Relaxed surfaces of ScMg2BO5 (Pbam)

Miller indices refer to the conventional cell with roughly a = 9.4 Å, b = 12.4 Å, c = 3.1 Å. A slab's termination, or an adsorbate's site, needn't be the most stable one. Unless it was free, the lattice is the bulk crystal's, which may come from another functional.

A (111) slab (16 B, 32 Mg, 80 O and 16 Sc atoms), relaxed in r2SCAN:
144
Lattice="9.8152 0 0 0.9755 12.8875 0 0 0 26.97" pbc="T T F"
O 0.693 8.985 7.589
Mg 1.367 7.219 7.736
O 2.319 0.097 7.931
B 1.424 10.082 8
O 10.642 11.329 8.091
O 5.549 5.947 8.372
O 9.602 6.354 8.365
Mg 8.796 8.282 8.547
O 2.718 9.915 8.453
O 7.809 9.962 8.522
Mg 3.196 1.66 8.654
Mg 0.559 0.311 8.828
B 5.972 7.165 8.836
O 4.128 3.286 8.941
O 5.224 8.287 8.908
Sc 3.859 5.187 9.101
O 2.578 6.808 9.114
Sc 8.886 11.446 9.101
O 9.349 3.422 9.205
Sc 8.122 5.191 9.232
Sc 3.725 11.578 9.188
O 7.279 7.185 9.341
O 1.437 2.033 9.591
B 0.846 3.288 9.596
O 8.64 0.401 9.731
Mg 6.28 9.749 9.739
Mg 3.459 8.516 9.819
O 4.089 0.325 9.961
O 1.581 4.379 10.049
Mg 7.942 2.175 10.109
O 6.844 3.867 10.191
Mg 0.816 6.32 10.292
O 7.012 11.854 10.289
B 5.41 0.212 10.366
O 9.679 8.236 10.424
O 2.401 12.254 10.577
O 4.422 10.239 10.698
O 6.087 1.311 10.824
Mg 5.032 3.055 10.791
B 10.348 9.339 10.862
O 9.687 10.59 10.881
O 4.314 5.236 11.131
O 8.761 5.643 11.125
Mg 2.394 1.054 11.34
Mg 7.898 7.508 11.322
O 1.838 9.228 11.275
O 6.979 9.215 11.473
B 4.929 6.396 11.648
Mg 10.406 12.603 11.606
O 4.231 7.57 11.671
O 3.375 2.638 11.878
Sc 2.451 4.431 11.969
Sc 7.852 10.918 12.047
O 8.516 2.596 12.055
Sc 7.314 4.447 12.076
O 6.22 6.319 12.121
Sc 2.975 10.87 12.073
O 1.545 6.23 12.157
O 0.66 1.308 12.437
B 9.827 2.516 12.487
Mg 5.273 9.159 12.491
O 8.77 12.57 12.716
Mg 6.862 1.392 12.828
Mg 2.475 7.828 12.794
O 4.078 12.568 12.846
O 5.899 3.219 12.962
O 0.665 3.654 12.96
Mg 9.712 5.744 13.214
O 6.03 11.2 13.199
O 8.684 7.544 13.262
B 5.394 12.448 13.254
O 1.49 11.56 13.395
O 3.448 9.531 13.575
O 5.094 0.66 13.708
B 9.359 8.643 13.716
Mg 4.066 2.46 13.756
O 8.723 9.891 13.771
O 3.297 4.55 14.01
O 7.878 4.985 14.008
Mg 6.916 6.812 14.142
O 0.86 8.523 14.124
Mg 1.488 0.376 14.176
O 5.983 8.522 14.254
B 3.951 5.688 14.483
O 3.303 6.896 14.533
Mg 9.48 11.933 14.479
O 7.558 1.884 14.849
O 2.418 1.974 14.813
Sc 6.463 3.757 14.894
O 5.262 5.608 14.915
Sc 1.963 10.221 14.897
Sc 6.901 10.173 14.923
Sc 1.511 3.773 15.001
O 0.587 5.566 15.092
O 9.546 0.634 15.299
B 8.849 1.808 15.322
Mg 4.348 8.489 15.364
O 7.774 11.876 15.497
Mg 5.88 0.696 15.648
Mg 1.568 7.15 15.63
O 3.1 11.863 15.695
O 5.017 2.561 15.845
O 9.464 2.968 15.839
O 7.691 6.893 16.146
O 5.066 10.501 16.089
B 4.405 11.752 16.108
Mg 8.745 5.149 16.179
O 10.331 10.852 16.272
O 2.537 8.837 16.393
O 5.074 12.855 16.546
B 8.368 7.992 16.604
Mg 3.146 1.884 16.678
O 7.741 9.238 16.681
O 6.934 4.337 16.779
O 2.381 3.825 16.921
Mg 5.836 6.029 16.861
O 9.689 7.879 17.009
O 5.138 7.803 17.239
Mg 8.473 11.343 17.231
Mg 1.479 12.575 17.151
B 3.116 4.916 17.374
O 2.525 6.171 17.379
O 6.499 1.019 17.629
Sc 5.656 3.013 17.738
O 4.428 4.782 17.765
Sc 1.213 9.514 17.782
O 1.385 1.396 17.856
Sc 9.919 3.016 17.869
Sc 5.867 9.645 17.869
O 9.65 4.918 18.029
B 7.806 1.039 18.134
Mg 3.403 7.893 18.142
O 9.529 12.805 18.062
Mg 0.767 6.544 18.316
O 6.944 11.13 18.448
Mg 5.958 12.809 18.423
O 2.22 11.177 18.517
O 4.176 1.85 18.605
O 8.229 2.256 18.598
O 4.111 9.762 18.879
O 1.644 8.107 19.039
B 3.514 11.01 18.97
Mg 2.595 0.985 19.234
O 4.245 12.107 19.381

A (201) slab (16 B, 32 Mg, 80 O and 16 Sc atoms), relaxed in r2SCAN:
144
Lattice="11.1831 0 0 0 12.5485 0 0 0 25.2092" pbc="T T F"
Sc 2.798 0.23 7.546
O 3.951 1.705 8.057
O 9.706 4.307 8.128
O 1.222 1.048 8.158
O 1.233 8.009 8.178
O 6.923 10.798 8.187
O 6.704 5.159 8.302
O 4.21 6.841 8.322
O 4.088 9.237 8.268
O 9.724 9.636 8.326
O 9.887 12.047 8.317
B 4.754 8.08 8.587
B 10.387 10.775 8.604
Mg 10.418 1.582 8.741
Mg 7.948 3.71 8.718
Sc 2.236 6.435 8.668
Sc 7.892 12.395 8.695
B 10.814 4.43 8.839
Mg 4.868 4.818 8.765
Mg 7.825 9.158 8.836
Mg 2.169 9.587 8.818
B 5.131 1.721 8.85
Mg 2.193 2.764 8.917
Mg 10.518 7.821 8.871
Mg 5.099 10.827 8.908
O 2.946 4.51 9.034
O 2.975 11.57 8.978
O 8.476 1.796 9.052
O 5.719 0.492 9.156
O 0.2 5.684 9.205
O 5.592 2.903 9.282
O 0.287 3.266 9.287
O 5.957 8.182 9.3
O 0.429 10.702 9.304
O 8.609 7.393 9.42
Sc 7.011 6.329 9.796
Sc 1.186 12.491 10.097
O 10.756 0.97 10.732
O 2.319 1.735 10.671
O 7.907 4.476 10.709
O 5.123 5.284 10.778
O 2.483 6.851 10.751
O 10.854 8.046 10.848
O 2.452 9.249 10.811
O 5.184 10.761 10.849
O 8.09 12.024 10.762
O 7.987 9.647 10.884
Mg 3.158 4.734 11.146
Mg 8.703 1.582 11.176
Mg 6.039 3.49 11.234
Sc 0.42 6.247 11.226
B 3.044 8.064 11.177
B 8.635 10.795 11.201
Sc 6.028 0.019 11.28
Mg 0.436 2.785 11.311
Mg 6.052 9.056 11.337
Mg 8.913 7.846 11.421
Mg 0.45 9.739 11.361
B 3.459 1.754 11.467
B 9.059 4.484 11.457
Mg 3.338 10.961 11.539
O 1.29 4.477 11.745
O 4.014 0.53 11.848
O 6.821 1.784 11.789
O 4.01 2.947 11.831
O 9.667 3.3 11.796
O 9.626 5.697 11.876
O 6.895 7.266 11.913
O 9.804 10.765 11.926
O 1.327 11.577 11.859
O 4.175 8.081 11.96
Sc 5.269 6.28 12.509
Sc 10.702 0.006 12.7
O 0.613 1.807 13.249
O 9.077 0.991 13.296
O 6.168 4.491 13.283
O 6.346 11.971 13.333
O 3.461 5.302 13.351
O 0.775 6.805 13.361
O 9.151 8.058 13.42
O 0.778 9.222 13.378
O 6.305 9.574 13.413
O 3.499 10.751 13.464
Mg 1.45 4.687 13.67
B 1.33 8.028 13.743
Mg 7.059 1.571 13.789
Mg 4.339 3.465 13.848
B 6.913 10.758 13.752
Mg 9.919 2.782 13.872
Sc 9.944 6.293 13.929
Mg 4.352 9.059 13.898
B 1.744 1.789 14.032
B 7.337 4.521 14.008
Mg 7.269 7.856 14.033
Mg 9.932 9.764 13.975
Sc 4.369 12.522 13.983
Mg 1.63 11.009 14.063
O 7.985 3.372 14.325
O 5.118 1.771 14.361
O 2.337 2.975 14.398
O 10.788 4.486 14.36
O 7.882 5.75 14.447
O 10.849 11.559 14.431
O 2.305 0.576 14.458
O 5.216 7.244 14.478
O 2.469 8.009 14.538
O 8.065 10.75 14.5
Sc 3.602 6.217 15.112
Sc 8.961 0.055 15.413
O 7.363 1.119 15.789
O 10.015 1.908 15.909
O 4.36 4.428 15.905
O 10.379 9.177 15.927
O 4.502 9.541 15.922
O 4.589 11.959 16.004
O 10.253 6.766 16.053
O 1.813 5.296 16.231
O 7.496 8.071 16.158
O 1.843 10.784 16.175
Mg 5.454 1.547 16.338
Mg 10.872 4.553 16.301
Mg 2.596 9.039 16.292
Mg 8.147 2.884 16.374
Mg 2.62 3.313 16.392
B 10.84 7.995 16.359
B 5.158 10.704 16.37
Mg 11.103 11.092 16.444
Sc 2.553 0.161 16.541
Sc 8.079 6.121 16.514
Mg 5.554 7.856 16.468
Mg 8.024 9.984 16.491
B 0.035 1.806 16.623
B 5.585 4.501 16.605
O 0.579 0.567 16.887
O 0.701 2.963 16.941
O 6.247 3.361 16.883
O 6.085 5.773 16.892
O 9.267 11.433 16.907
O 3.556 1.734 17.031
O 9.048 4.524 17.022
O 3.567 7.323 17.052
O 6.266 10.581 17.081
O 0.838 7.979 17.152
Sc 1.991 6.504 17.663

A (001) slab (16 B, 32 Mg, 80 O and 16 Sc atoms), relaxed in r2SCAN:
144
Lattice="9.3147 0 0 0 12.5485 0 0 0 27.277" pbc="T T F"
O 0.745 1.806 7.292
O 8.569 10.743 7.292
Sc 0 0 7.452
Mg 9.167 3.5 7.639
O 8.181 5.139 7.626
O 1.134 7.409 7.626
Mg 0.148 9.049 7.639
Sc 0 6.274 8.739
O 7.889 0.436 8.853
O 5.818 1.627 8.927
Mg 1.939 1.829 8.948
O 1.142 4.357 8.929
O 8.173 8.192 8.929
Mg 7.376 10.72 8.948
O 3.497 10.921 8.927
O 1.426 12.112 8.853
B 7.176 1.677 8.955
O 3.244 3.284 8.983
B 2.547 4.464 8.975
B 6.768 8.085 8.975
O 6.07 9.264 8.983
B 2.139 10.872 8.955
O 7.858 2.846 9.067
Mg 6.931 4.837 9.095
O 3.127 5.699 9.083
O 6.188 6.85 9.083
Mg 2.383 7.712 9.095
O 1.457 9.702 9.067
Sc 4.657 0 9.303
Sc 4.657 6.274 10.325
Mg 4.6 2.827 10.418
Mg 4.714 9.722 10.418
O 5.598 4.479 10.472
O 3.717 8.069 10.472
Sc 0 0 10.592
O 3.611 0.966 10.583
O 0.886 1.795 10.561
Mg 9.264 3.51 10.613
O 8.287 5.279 10.58
O 1.028 7.269 10.58
Mg 0.051 9.039 10.613
O 8.429 10.753 10.561
O 5.703 11.583 10.583
Sc 0 6.274 11.988
O 7.917 0.557 12.066
Mg 2.181 1.587 12.109
O 5.85 1.795 12.082
B 7.229 1.787 12.096
O 7.93 2.959 12.133
O 3.293 3.313 12.053
O 1.205 4.46 12.083
B 2.59 4.492 12.063
Mg 6.828 4.72 12.066
O 3.265 5.716 12.075
O 6.05 6.832 12.075
Mg 2.487 7.828 12.066
B 6.725 8.056 12.063
O 8.11 8.088 12.083
O 6.021 9.236 12.053
O 1.384 9.59 12.133
B 2.086 10.761 12.096
O 3.465 10.753 12.082
Mg 7.133 10.962 12.109
O 1.398 11.991 12.066
Sc 4.657 0 12.244
O 0.939 1.78 13.649
Mg 4.639 2.801 13.603
O 5.597 4.494 13.628
O 8.279 5.296 13.625
Sc 4.657 6.274 13.556
O 1.036 7.253 13.625
O 3.718 8.054 13.628
Mg 4.675 9.748 13.603
O 8.375 10.768 13.649
Sc 0 0 13.721
O 3.622 0.978 13.652
Mg 9.297 3.474 13.674
Mg 0.018 9.075 13.674
O 5.693 11.57 13.652
Sc 0 6.274 15.033
O 3.273 3.316 15.144
O 6.042 9.233 15.144
O 7.922 0.558 15.202
Mg 2.171 1.554 15.211
O 5.862 1.814 15.194
B 7.247 1.782 15.214
O 7.951 2.961 15.224
O 1.193 4.479 15.195
B 2.571 4.487 15.181
Mg 6.839 4.687 15.168
O 3.259 5.717 15.211
O 6.055 6.831 15.211
Mg 2.476 7.861 15.168
B 6.744 8.062 15.181
O 8.122 8.069 15.195
O 1.364 9.587 15.224
O 3.453 10.735 15.194
B 2.068 10.766 15.214
Mg 7.144 10.994 15.211
O 1.393 11.99 15.202
Sc 4.657 0 15.289
O 3.629 0.995 16.697
Mg 4.607 2.764 16.664
O 5.544 4.479 16.716
O 8.269 5.309 16.694
Sc 4.657 6.274 16.685
O 1.046 7.24 16.694
O 3.771 8.07 16.716
Mg 4.708 9.784 16.664
O 5.685 11.554 16.697
O 0.941 1.795 16.805
O 8.374 10.754 16.805
Mg 9.258 3.447 16.859
Mg 0.057 9.101 16.859
Sc 0 0 16.952
Sc 0 6.274 17.974
O 7.784 0.575 18.194
Mg 2.274 1.437 18.182
O 3.2 3.428 18.21
O 6.115 9.12 18.21
Mg 7.041 11.111 18.182
O 1.531 11.973 18.194
B 7.204 1.81 18.302
O 5.8 1.917 18.348
O 7.902 2.99 18.294
Mg 6.596 4.445 18.329
O 1.16 4.647 18.35
B 2.519 4.597 18.322
O 8.154 7.901 18.35
B 6.796 7.951 18.322
Mg 2.718 8.103 18.329
O 1.413 9.558 18.294
O 3.515 10.631 18.348
B 2.111 10.738 18.302
O 3.232 5.838 18.424
O 6.083 6.71 18.424
Sc 4.657 0 18.538
Mg 4.51 2.775 19.638
Mg 4.805 9.774 19.638
O 3.524 1.135 19.651
O 5.791 11.414 19.651
Sc 4.657 6.274 19.825
O 5.403 4.468 19.985
O 3.912 8.08 19.985

A (011) slab (16 B, 32 Mg, 80 O and 16 Sc atoms), relaxed in r2SCAN:
144
Lattice="9.3147 0 0 0 12.9244 0 0 0 27.9549" pbc="T T F"
O 0.769 7.041 7.762
Mg 2.304 1.261 7.962
O 3.087 2.939 8.135
Mg 0.045 8.765 8.173
O 8.405 10.471 8.242
B 2.417 4.152 8.3
O 1.03 4.146 8.389
O 3.16 5.29 8.481
O 0.561 1.034 8.632
O 6.544 6.317 8.694
Sc 8.988 5.813 8.84
Sc 9.162 12.113 8.875
O 3.516 0.296 9.089
Mg 2.269 7.003 9.101
B 6.803 7.585 9.116
O 5.943 8.614 9.307
O 8.15 7.831 9.433
Mg 4.451 2.131 9.487
Mg 0.068 2.796 9.584
Sc 4.884 5.495 9.64
O 1.437 9.013 9.583
O 5.489 3.673 9.752
B 2.096 10.18 9.819
O 3.442 10.251 9.841
Mg 7.249 9.958 9.944
O 1.335 11.377 10.067
O 8.32 4.378 10.18
Sc 4.626 11.886 10.238
O 7.886 12.372 10.384
O 5.862 0.717 10.485
O 0.945 6.309 10.53
O 3.73 7.07 10.452
B 7.231 0.687 10.599
Mg 2.258 0.364 10.764
Mg 4.625 8.765 10.838
O 7.971 1.788 10.884
O 3.255 2.107 11.124
Mg 0.081 8.063 11.062
Mg 6.811 3.528 11.167
O 1.164 3.165 11.309
B 2.545 3.268 11.345
O 5.739 10.561 11.329
O 8.46 9.731 11.439
O 3.165 4.461 11.594
O 6.104 5.588 11.725
Sc 9.313 4.985 11.811
Sc 0.008 11.447 11.897
O 3.697 12.409 11.912
Mg 2.554 6.488 11.969
B 6.761 6.756 12.102
O 0.972 0.264 12.209
O 8.141 6.756 12.276
O 6.059 7.915 12.321
Mg 4.68 1.271 12.424
Mg 9.314 1.929 12.575
O 1.443 8.177 12.599
O 5.662 2.913 12.714
O 3.509 9.351 12.706
B 2.133 9.339 12.821
Sc 4.701 4.672 12.983
Mg 7.202 9.491 12.965
O 8.361 3.666 13.121
O 1.444 10.524 13.144
Sc 4.747 11.052 13.166
O 3.781 6.363 13.549
O 7.951 11.619 13.453
O 1.076 5.545 13.553
O 5.899 12.863 13.59
Mg 2.23 12.541 13.697
B 7.276 12.825 13.667
O 7.983 1.043 13.934
Mg 4.721 8.015 13.944
O 3.326 1.345 14.021
Mg 0.063 7.297 14.011
B 2.618 2.487 14.288
Mg 6.887 2.771 14.258
O 1.242 2.449 14.365
O 8.439 8.949 14.406
O 5.733 9.768 14.402
O 3.294 3.693 14.502
Sc 0.09 4.26 14.789
O 6.101 4.788 14.811
O 3.704 11.646 14.834
Mg 2.544 5.821 14.99
Sc 0.043 10.64 14.972
B 6.79 5.973 15.134
O 8.166 5.961 15.249
O 1.004 12.4 15.241
Mg 4.656 0.459 15.38
O 6.1 7.136 15.356
Mg 0.023 1.117 15.531
O 1.402 7.397 15.634
O 5.63 2.124 15.746
O 3.483 8.557 15.679
B 2.104 8.556 15.853
O 8.354 2.903 16.043
Mg 7.211 8.824 15.986
Sc 4.666 3.865 16.058
Sc 4.656 10.328 16.144
O 1.446 9.725 16.23
O 7.822 10.852 16.361
O 3.803 5.581 16.516
O 1.082 4.751 16.626
B 7.203 12.044 16.61
O 5.822 12.147 16.645
O 7.912 0.281 16.831
Mg 2.153 11.784 16.788
Mg 4.738 7.249 16.893
O 3.314 0.6 17.071
Mg 9.283 6.547 17.117
Mg 6.915 2.024 17.191
B 2.573 1.701 17.356
O 5.603 9.003 17.425
O 1.204 1.671 17.47
O 8.387 8.243 17.503
O 3.229 2.94 17.571
Sc 9.283 3.426 17.717
O 3.663 10.934 17.775
O 5.992 3.935 17.888
Mg 2.591 5.354 18.011
B 6.753 5.132 18.136
O 8.1 5.061 18.114
O 0.832 11.639 18.203
Sc 0.226 9.817 18.314
O 6.094 6.299 18.372
Mg 4.725 12.516 18.371
Mg 9.108 0.256 18.468
O 3.492 7.481 18.522
O 1.286 6.698 18.648
B 2.145 7.727 18.839
O 8.173 2.092 18.866
Mg 6.926 8.31 18.854
Sc 4.505 3.199 19.08
Sc 4.33 9.499 19.115
O 5.218 1.353 19.323
O 1.887 8.995 19.261
O 7.818 10.022 19.474
O 5.687 11.166 19.566
O 3.748 4.841 19.713
B 7.074 11.16 19.655
Mg 4.702 6.547 19.781
O 7.744 12.373 19.82
Mg 6.961 1.126 19.993
O 5.427 8.271 20.193

A (111) slab (24 B, 48 Mg, 120 O and 24 Sc atoms), relaxed in r2SCAN with the first 76 atoms held:
216
Lattice="9.8152 0 0 0.9755 12.8875 0 0 0 32.6884" pbc="T T F"
B 5.407 12.443 13.257
O 1.498 11.563 13.392
O 3.44 9.528 13.578
O 5.105 0.643 13.741
B 9.347 8.649 13.713
Mg 4.063 2.42 13.802
O 8.706 9.894 13.786
O 3.311 4.552 14.044
O 7.86 4.972 14.02
Mg 1.488 0.38 14.12
Mg 6.894 6.823 14.123
O 0.842 8.531 14.133
O 5.992 8.548 14.219
B 3.951 5.701 14.531
Mg 9.458 11.913 14.515
O 3.278 6.891 14.58
O 2.391 1.968 14.8
O 7.54 1.915 14.87
Sc 1.494 3.767 14.915
Sc 6.401 3.767 14.915
Sc 1.981 10.211 14.915
Sc 6.889 10.211 14.915
O 0.596 5.566 15.029
O 5.262 5.62 14.96
O 9.525 0.644 15.249
B 8.851 1.834 15.298
Mg 4.319 8.509 15.314
O 7.786 11.874 15.61
Mg 5.908 0.712 15.706
Mg 1.499 7.155 15.709
O 3.12 11.892 15.696
O 4.943 2.562 15.809
O 9.492 2.983 15.785
Mg 8.739 5.115 16.028
O 5.072 10.528 16.043
O 7.697 6.892 16.088
B 4.431 11.774 16.116
O 10.338 10.894 16.251
O 2.464 8.859 16.437
B 8.371 7.98 16.572
O 7.73 9.225 16.645
O 5.105 12.862 16.6
Mg 3.088 1.751 16.661
O 2.335 3.883 16.903
O 6.884 4.303 16.879
Mg 5.918 6.154 16.983
O 9.682 7.862 16.992
Mg 1.488 12.598 16.979
O 5.016 7.879 17.079
B 2.976 5.032 17.39
O 2.302 6.222 17.439
Mg 8.483 11.244 17.374
O 6.565 1.245 17.729
O 1.415 1.299 17.659
Sc 0.518 3.098 17.774
Sc 5.426 3.098 17.774
O 4.287 4.951 17.819
Sc 1.006 9.542 17.774
Sc 5.913 9.542 17.774
O 9.436 4.897 17.889
O 9.525 12.863 18.109
B 7.876 1.165 18.157
Mg 3.344 7.84 18.173
O 6.811 11.205 18.469
Mg 4.933 0.043 18.565
O 8.516 2.313 18.645
Mg 0.523 6.486 18.568
O 2.145 11.223 18.556
O 3.967 1.893 18.669
Mg 7.764 4.446 18.887
O 6.722 6.223 18.947
O 4.096 9.859 18.902
B 3.456 11.105 18.975
O 9.363 10.225 19.11
O 1.489 8.19 19.297
B 7.396 7.31 19.432
O 0.7 8.974 7.585
Mg 1.376 7.209 7.732
O 2.325 0.085 7.93
B 1.431 10.07 7.999
O 10.649 11.319 8.092
O 5.555 5.935 8.368
O 9.613 6.341 8.368
Mg 8.803 8.271 8.543
O 2.723 9.902 8.456
O 7.819 9.953 8.514
Mg 3.207 1.648 8.645
Mg 0.567 0.301 8.833
B 5.978 7.152 8.835
O 4.141 3.271 8.946
O 5.23 8.274 8.913
Sc 3.867 5.175 9.097
O 2.59 6.798 9.106
Sc 8.893 11.437 9.098
O 9.36 3.413 9.224
Sc 8.131 5.179 9.245
Sc 3.729 11.565 9.189
O 7.287 7.17 9.338
O 1.452 2.024 9.587
B 0.862 3.279 9.602
O 8.645 0.391 9.735
Mg 6.287 9.744 9.727
Mg 3.464 8.505 9.825
O 4.095 0.319 9.962
O 1.603 4.369 10.047
Mg 7.944 2.162 10.12
O 6.849 3.856 10.202
Mg 0.833 6.311 10.282
O 7.019 11.848 10.28
B 5.415 0.203 10.369
O 9.687 8.228 10.416
O 2.406 12.245 10.575
O 4.427 10.23 10.699
O 6.09 1.299 10.84
Mg 5.037 3.041 10.799
B 10.355 9.33 10.861
O 9.693 10.582 10.881
O 4.327 5.23 11.127
O 8.766 5.634 11.136
Mg 2.412 1.05 11.325
Mg 7.901 7.504 11.314
O 1.843 9.22 11.277
O 6.989 9.212 11.455
Mg 10.404 12.589 11.619
B 4.934 6.392 11.653
O 4.232 7.561 11.682
O 3.386 2.63 11.899
Sc 2.486 4.434 11.97
Sc 7.862 10.908 12.04
O 8.51 2.583 12.065
Sc 7.31 4.434 12.091
O 1.563 6.226 12.14
O 6.225 6.313 12.124
Sc 2.97 10.865 12.075
O 0.666 1.306 12.407
B 9.829 2.509 12.464
Mg 5.28 9.165 12.469
O 8.765 12.558 12.737
Mg 2.468 7.815 12.823
O 4.092 12.567 12.84
Mg 6.863 1.386 12.857
O 0.671 3.653 12.916
O 5.898 3.216 12.981
Mg 9.718 5.763 13.168
O 8.68 7.55 13.242
O 6.045 11.202 13.181
O 4.123 12.203 19.446
Mg 2.109 1.102 19.52
O 6.757 8.552 19.507
O 5.928 3.65 19.707
O 1.341 3.213 19.772
Mg 4.964 5.48 19.831
O 8.71 7.186 19.849
Mg 10.335 11.938 19.865
O 4.037 7.195 19.951
B 1.998 4.357 20.224
Mg 7.523 10.588 20.22
O 1.346 5.56 20.281
O 0.449 0.639 20.548
O 5.602 0.553 20.564
Sc 4.517 2.432 20.598
O 3.317 4.283 20.623
Sc 4.94 8.845 20.648
Sc 9.832 8.888 20.613
Sc 9.341 2.432 20.719
O 8.44 4.236 20.79
B 6.893 0.474 21.036
O 8.57 12.192 21.006
Mg 2.398 7.164 21.07
O 5.814 10.541 21.233
Mg 9.415 5.815 21.363
O 1.144 10.534 21.412
Mg 4.901 12.249 21.374
O 3.061 1.231 21.552
O 7.5 1.636 21.562
O 5.737 5.567 21.848
O 3.109 9.172 21.807
B 2.447 10.424 21.827
Mg 6.79 3.825 21.889
O 8.375 9.523 21.989
O 0.581 7.509 22.113
B 6.412 6.662 22.319
O 3.115 11.525 22.272
Mg 1.178 0.554 22.407
O 5.783 7.906 22.408
O 4.978 3.01 22.487
O 0.408 2.497 22.642
Mg 3.883 4.704 22.568
O 7.732 6.547 22.726
Mg 9.338 11.249 22.864
O 3.182 6.475 22.953
Mg 6.515 10.009 22.962
B 1.15 3.587 23.086
O 0.56 4.842 23.101
Sc 3.696 1.687 23.444
O 5.515 12.583 23.351
O 2.467 3.453 23.464
Sc 9.074 8.188 23.499
O 9.237 0.068 23.582
Sc 7.96 1.691 23.592
Sc 3.909 8.316 23.59
O 7.685 3.595 23.743
O 7.572 11.48 23.775
Mg 1.444 6.565 23.856
B 6.824 12.601 23.853
Mg 8.62 5.218 24.043
Mg 3.999 11.482 24.146
O 4.984 9.801 24.174
O 10.079 9.851 24.233
O 2.214 0.525 24.32
O 6.272 0.93 24.32
O 2.153 8.435 24.597
B 1.556 9.683 24.689
O 9.502 6.781 24.758
Mg 1.611 12.544 24.957
O 2.287 10.779 25.104
